Relaxed structures: P41212 SiO2(001) on Pmc21 AlGaN2(010) [wurtzite (10-10)]

2 cells of SiO2(001) on 3 of AlGaN2(010), with [100] along [001]; the film is strained by +2.7% and −4.9% in the plane and −0.5% along its normal. The learned potential PET-MAD placed the film on the substrate, for up to three pairs of terminations. DFT then relaxed up to 6 Å on each side of the interface, with the rest of the substrate held and the rest of the film rigid, and the same atoms of each slab alone.

The interface (24 Al, 24 Ga, 48 N, 44 O and 22 Si atoms), relaxed in r2SCAN+rVV10:
162
Lattice="0 5.0877 0 -9.4244 0 0 0 0 53.76" pbc="T T F"
N -6.283 1.965 7.167
N -3.141 1.965 7.167
N 0 1.965 7.167
Ga -6.283 0.17 7.381
Ga -3.142 0.17 7.381
Ga 0 0.17 7.381
Al -7.853 2.531 7.93
Al -4.711 2.531 7.93
Al -1.57 2.531 7.93
N -7.853 4.422 8.036
N -4.712 4.422 8.036
N -1.57 4.422 8.036
N -7.854 1.895 9.771
N -4.713 1.895 9.771
N -1.571 1.895 9.771
Al -7.854 0.012 9.855
Al -4.712 0.012 9.855
Al -1.571 0.012 9.855
Ga -6.283 2.53 10.699
Ga -3.142 2.53 10.699
Ga 0 2.53 10.699
N -6.283 4.499 10.681
N -3.142 4.499 10.681
N 0 4.499 10.681
Ga -6.283 0.002 12.539
Ga -3.141 0.002 12.539
Ga 0 0.002 12.539
N -6.283 1.963 12.568
N -3.141 1.963 12.568
N 0 1.963 12.568
Al -7.854 2.544 13.44
Al -4.712 2.544 13.44
Al -1.571 2.544 13.44
N -7.854 4.433 13.477
N -4.712 4.433 13.477
N -1.571 4.433 13.477
Al -7.854 0 15.242
Al -4.712 0 15.242
Al -1.571 0 15.242
N -7.854 1.889 15.205
N -4.712 1.889 15.205
N -1.571 1.889 15.205
Ga -6.283 2.546 16.143
Ga -3.141 2.546 16.143
Ga 0 2.546 16.143
N -6.283 4.507 16.114
N -3.141 4.507 16.114
N 0 4.507 16.114
Ga -6.283 0.002 17.974
Ga -3.141 0.002 17.974
Ga 0 0.002 17.974
N -6.283 1.963 18.003
N -3.141 1.963 18.003
N 0 1.963 18.003
Al -7.854 2.544 18.875
Al -4.712 2.544 18.875
Al -1.571 2.544 18.875
N -7.854 4.433 18.912
N -4.712 4.433 18.912
N -1.571 4.433 18.912
N -7.854 1.889 20.64
N -4.712 1.889 20.64
N -1.571 1.889 20.64
Al -7.854 0 20.677
Al -4.712 0 20.677
Al -1.571 0 20.677
N -6.283 4.507 21.549
N -3.141 4.507 21.549
N 0 4.507 21.549
Ga -6.283 2.546 21.578
Ga -3.141 2.546 21.578
Ga 0 2.546 21.578
Ga -9.395 0.003 23.431
N -6.261 1.953 23.422
N -3.159 1.95 23.445
N -0.02 1.966 23.404
Ga -6.295 5.08 23.427
Ga -3.146 5.079 23.411
Al -7.85 2.587 24.211
Al -4.726 2.518 24.33
Al -1.58 2.547 24.258
N -1.584 4.434 24.349
N -4.699 4.41 24.375
N -7.837 4.456 24.372
N -7.901 1.886 25.885
N -1.576 1.875 26.065
Al -1.486 5.072 26.13
N -4.703 1.819 26.163
Al -4.756 5.006 26.153
Al -7.822 0.051 26.338
Ga -9.376 2.681 26.706
Ga -3.113 2.544 26.922
Ga -6.409 2.44 27.007
N -6.229 4.31 27.035
N -0.002 4.471 26.973
N -3.1 4.499 27.062
O -7.213 1.11 28.085
Si -3.246 5.073 28.697
O -2.662 1.582 28.857
Si -6.411 4.957 28.896
O -4.768 0.077 29.085
O -6.769 3.378 29.354
O -2.428 4.077 29.672
Si -2.749 2.592 30.242
O -6.814 0.674 30.35
Si -7.236 2.236 30.442
O -8.84 2.413 30.627
O -4.256 2.391 30.733
O -1.774 2.311 31.473
O -6.609 2.686 31.89
Si -0.253 2.66 31.982
Si -5.032 2.72 32.136
O -4.625 4.231 32.494
O -0.08 4.165 32.545
O -9.314 1.633 33.172
O -4.57 1.677 33.268
Si -9.03 0.14 33.698
Si -4.318 0.14 33.698
O -7.482 5.037 34.093
O -2.769 5.037 34.093
O -5.126 4.908 35.06
O -0.413 4.908 35.06
Si -6.675 4.714 35.454
Si -1.963 4.714 35.454
O -6.925 3.187 35.917
O -2.213 3.187 35.917
O -7.061 0.641 36.647
O -2.349 0.641 36.647
Si -7.303 2.168 37.11
Si -2.591 2.168 37.11
O -8.853 2.359 37.503
O -4.14 2.359 37.503
O -6.495 2.487 38.472
O -1.783 2.487 38.472
Si -4.946 2.684 38.865
Si -0.234 2.684 38.865
O -9.412 4.211 39.326
O -4.7 4.211 39.326
O -9.271 1.668 40.056
O -4.559 1.668 40.056
Si -9.03 0.14 40.518
Si -4.318 0.14 40.518
O -7.482 5.037 40.913
O -2.769 5.037 40.913
O -5.121 4.913 41.889
O -0.408 4.913 41.889
Si -6.677 4.764 42.285
Si -1.964 4.764 42.285
O -6.97 3.281 42.83
O -2.258 3.281 42.83
O -7.051 0.735 43.437
O -2.339 0.735 43.437
Si -7.353 2.226 43.975
Si -2.641 2.226 43.975
O -8.915 2.391 44.35
O -4.203 2.391 44.35
O -6.514 2.411 45.352
O -1.802 2.411 45.352
Si -5.051 1.797 45.595
Si -0.339 1.797 45.595
O -9.291 0.765 46.586
O -4.579 0.765 46.586

The strained slab of P41212 SiO2(001) alone (44 O and 22 Si atoms), relaxed in r2SCAN+rVV10:
66
Lattice="0 5.0877 0 -9.4244 0 0 0 0 33.6" pbc="T T F"
O -7.258 0.142 7.279
Si -6.622 4.827 8.595
O -4.844 4.929 8.564
Si -3.385 4.786 8.969
O -2.564 3.441 9.061
O -6.742 3.303 9.202
O -2.455 0.88 9.444
O -6.874 0.703 9.924
Si -7.256 2.223 10.248
Si -2.721 2.29 10.209
O -8.85 2.376 10.561
O -4.243 2.321 10.701
O -1.788 2.513 11.477
O -6.612 2.55 11.742
Si -0.221 2.681 11.918
Si -5.059 2.693 12.061
O -4.681 4.225 12.426
O -0.019 4.186 12.462
O -9.335 1.642 13.119
O -4.577 1.683 13.221
Si -9.036 0.144 13.632
Si -4.324 0.144 13.632
O -7.487 5.04 14.026
O -2.775 5.04 14.026
O -5.131 4.911 14.993
O -0.419 4.911 14.993
Si -6.681 4.717 15.388
Si -1.968 4.717 15.388
O -6.931 3.19 15.85
O -2.219 3.19 15.85
O -7.067 0.644 16.58
O -2.355 0.644 16.58
Si -7.309 2.171 17.043
Si -2.597 2.171 17.043
O -8.858 2.362 17.436
O -4.146 2.362 17.436
O -6.501 2.491 18.405
O -1.789 2.491 18.405
Si -4.952 2.687 18.798
Si -0.24 2.687 18.798
O -9.418 4.214 19.259
O -4.706 4.214 19.259
O -9.277 1.671 19.989
O -4.565 1.671 19.989
Si -9.036 0.144 20.452
Si -4.324 0.144 20.452
O -7.487 5.04 20.846
O -2.775 5.04 20.846
O -5.126 4.917 21.822
O -0.414 4.917 21.822
Si -6.682 4.767 22.218
Si -1.97 4.767 22.218
O -6.976 3.284 22.763
O -2.263 3.284 22.763
O -7.057 0.738 23.37
O -2.345 0.738 23.37
Si -7.359 2.229 23.908
Si -2.646 2.229 23.908
O -8.921 2.394 24.283
O -4.208 2.394 24.283
O -6.52 2.414 25.285
O -1.808 2.414 25.285
Si -5.056 1.8 25.528
Si -0.344 1.8 25.528
O -9.296 0.768 26.519
O -4.584 0.768 26.519

The interface (24 Al, 24 Ga, 48 N, 44 O and 22 Si atoms), relaxed in r2SCAN+rVV10:
162
Lattice="0 5.0877 0 -9.4244 0 0 0 0 53.76" pbc="T T F"
N -6.283 1.965 7.272
N -3.141 1.965 7.272
N 0 1.965 7.272
Ga -6.283 0.17 7.485
Ga -3.142 0.17 7.485
Ga 0 0.17 7.485
Al -7.853 2.531 8.034
Al -4.711 2.531 8.034
Al -1.57 2.531 8.034
N -7.853 4.422 8.14
N -4.712 4.422 8.14
N -1.57 4.422 8.14
N -7.854 1.895 9.876
N -4.713 1.895 9.876
N -1.571 1.895 9.876
Al -7.854 0.012 9.96
Al -4.712 0.012 9.96
Al -1.571 0.012 9.96
Ga -6.283 2.53 10.803
Ga -3.142 2.53 10.803
Ga 0 2.53 10.803
N -6.283 4.499 10.785
N -3.142 4.499 10.785
N 0 4.499 10.785
Ga -6.283 0.002 12.643
Ga -3.141 0.002 12.643
Ga 0 0.002 12.643
N -6.283 1.963 12.672
N -3.141 1.963 12.672
N 0 1.963 12.672
Al -7.854 2.544 13.544
Al -4.712 2.544 13.544
Al -1.571 2.544 13.544
N -7.854 4.433 13.582
N -4.712 4.433 13.582
N -1.571 4.433 13.582
Al -7.854 0 15.347
Al -4.712 0 15.347
Al -1.571 0 15.347
N -7.854 1.889 15.309
N -4.712 1.889 15.309
N -1.571 1.889 15.309
Ga -6.283 2.546 16.248
Ga -3.141 2.546 16.248
Ga 0 2.546 16.248
N -6.283 4.507 16.219
N -3.141 4.507 16.219
N 0 4.507 16.219
Ga -6.283 0.002 18.078
Ga -3.141 0.002 18.078
Ga 0 0.002 18.078
N -6.283 1.963 18.107
N -3.141 1.963 18.107
N 0 1.963 18.107
Al -7.854 2.544 18.979
Al -4.712 2.544 18.979
Al -1.571 2.544 18.979
N -7.854 4.433 19.017
N -4.712 4.433 19.017
N -1.571 4.433 19.017
N -7.854 1.889 20.744
N -4.712 1.889 20.744
N -1.571 1.889 20.744
Al -7.854 0 20.782
Al -4.712 0 20.782
Al -1.571 0 20.782
Ga -6.283 2.546 21.683
Ga -3.141 2.546 21.683
Ga 0 2.546 21.683
N -6.283 4.507 21.654
N -3.141 4.507 21.654
N 0 4.507 21.654
N -6.25 1.947 23.499
N -0.036 1.947 23.497
Ga -6.277 5.082 23.513
Ga -0.008 5.083 23.512
N -3.139 1.961 23.596
Ga -3.141 5.072 23.555
Al -7.856 2.53 24.263
Al -4.737 2.538 24.445
N -7.855 4.394 24.416
Al -1.543 2.538 24.453
N -4.739 4.435 24.497
N -1.543 4.436 24.502
N -7.86 1.791 25.889
Al -7.857 5.058 26.18
N -4.773 1.873 26.282
N -1.503 1.875 26.296
Al -4.698 5.058 26.32
Al -1.584 5.058 26.325
Ga -3.143 2.646 26.947
Ga -9.214 2.454 27.111
Ga -6.478 2.456 27.076
N -3.143 4.463 27.071
N -9.388 4.475 27.189
N -6.322 4.476 27.172
O -7.824 2.195 28.353
Si -9.359 4.684 28.926
Si -6.367 4.652 28.912
O -0.743 0.941 29.341
O -5.522 0.87 29.384
O -7.863 4.699 29.524
O -5.535 3.419 29.571
O -0.796 3.484 29.596
Si -5.851 2.078 30.413
Si -1.064 2.118 30.4
O -2.618 2.026 30.813
O -7.337 1.967 30.98
O -4.966 2.035 31.765
O -0.298 2.043 31.821
Si -3.436 2.271 32.193
Si -8.193 2.273 32.287
O -7.971 3.808 32.731
O -3.213 3.779 32.725
O -3.063 1.236 33.377
O -7.825 1.264 33.486
Si -7.544 4.82 33.905
Si -2.832 4.82 33.905
O -5.995 4.628 34.299
O -1.283 4.628 34.299
O -8.352 4.499 35.267
O -3.64 4.499 35.267
Si -5.189 4.305 35.661
Si -0.477 4.305 35.661
O -5.439 2.779 36.124
O -0.727 2.779 36.124
O -5.575 0.233 36.853
O -0.863 0.233 36.853
Si -5.817 1.76 37.316
Si -1.105 1.76 37.316
O -7.367 1.95 37.709
O -2.654 1.95 37.709
O -5.009 2.079 38.679
O -0.297 2.079 38.679
Si -8.172 2.276 39.071
Si -3.46 2.276 39.071
O -7.926 3.803 39.532
O -3.214 3.803 39.532
O -7.785 1.26 40.263
O -3.073 1.26 40.263
Si -7.544 4.82 40.725
Si -2.832 4.82 40.725
O -5.995 4.628 41.12
O -1.283 4.628 41.12
O -8.345 4.503 42.096
O -3.633 4.503 42.096
Si -5.19 4.332 42.485
Si -0.477 4.332 42.485
O -5.441 2.816 42.978
O -0.729 2.816 42.978
O -5.575 0.271 43.666
O -0.863 0.271 43.666
Si -5.835 1.779 44.156
Si -1.123 1.779 44.156
O -7.4 1.94 44.526
O -2.688 1.94 44.526
O -5.007 2.15 45.502
O -0.295 2.15 45.502
Si -8.241 2.754 45.632
Si -3.529 2.754 45.632
O -7.782 3.945 46.44
O -3.07 3.945 46.44

The strained slab of P41212 SiO2(001) alone (44 O and 22 Si atoms), relaxed in r2SCAN+rVV10:
66
Lattice="0 5.0877 0 -9.4244 0 0 0 0 32" pbc="T T F"
O -7.933 4.619 6.843
O -5.772 0.944 7.976
Si -6.718 4.731 7.976
O -0.631 0.854 8.086
O -5.683 3.509 8.115
Si -9.073 4.675 8.06
O -0.596 3.398 8.234
Si -5.87 2.18 9.011
Si -1.003 2.08 9.064
O -7.864 4.778 9.174
O -2.561 2.07 9.465
O -7.353 2.188 9.606
O -4.922 2.088 10.307
O -0.286 1.992 10.514
Si -3.407 2.27 10.837
Si -8.189 2.268 10.969
O -3.201 3.746 11.452
O -8.041 3.735 11.567
O -3.099 1.196 12.011
O -7.749 1.22 12.1
Si -7.543 4.813 12.623
Si -2.831 4.813 12.623
O -5.995 4.621 13.018
O -1.282 4.621 13.018
O -8.351 4.492 13.985
O -3.639 4.492 13.985
Si -5.188 4.298 14.379
Si -0.476 4.298 14.379
O -5.439 2.771 14.842
O -0.726 2.771 14.842
O -5.575 0.225 15.571
O -0.862 0.225 15.571
Si -5.816 1.753 16.035
Si -1.104 1.753 16.035
O -7.366 1.943 16.428
O -2.653 1.943 16.428
O -5.009 2.072 17.397
O -0.296 2.072 17.397
Si -8.172 2.268 17.789
Si -3.459 2.268 17.789
O -7.926 3.796 18.251
O -3.213 3.796 18.251
O -7.785 1.252 18.981
O -3.072 1.252 18.981
Si -7.543 4.813 19.443
Si -2.831 4.813 19.443
O -5.995 4.621 19.838
O -1.282 4.621 19.838
O -8.344 4.495 20.815
O -3.632 4.495 20.815
Si -5.189 4.325 21.204
Si -0.477 4.325 21.204
O -5.44 2.809 21.696
O -0.728 2.809 21.696
O -5.575 0.264 22.384
O -0.863 0.264 22.384
Si -5.834 1.772 22.875
Si -1.122 1.772 22.875
O -7.399 1.933 23.244
O -2.687 1.933 23.244
O -5.006 2.143 24.22
O -0.294 2.143 24.22
Si -8.24 2.746 24.351
Si -3.528 2.746 24.351
O -7.782 3.937 25.158
O -3.07 3.937 25.158
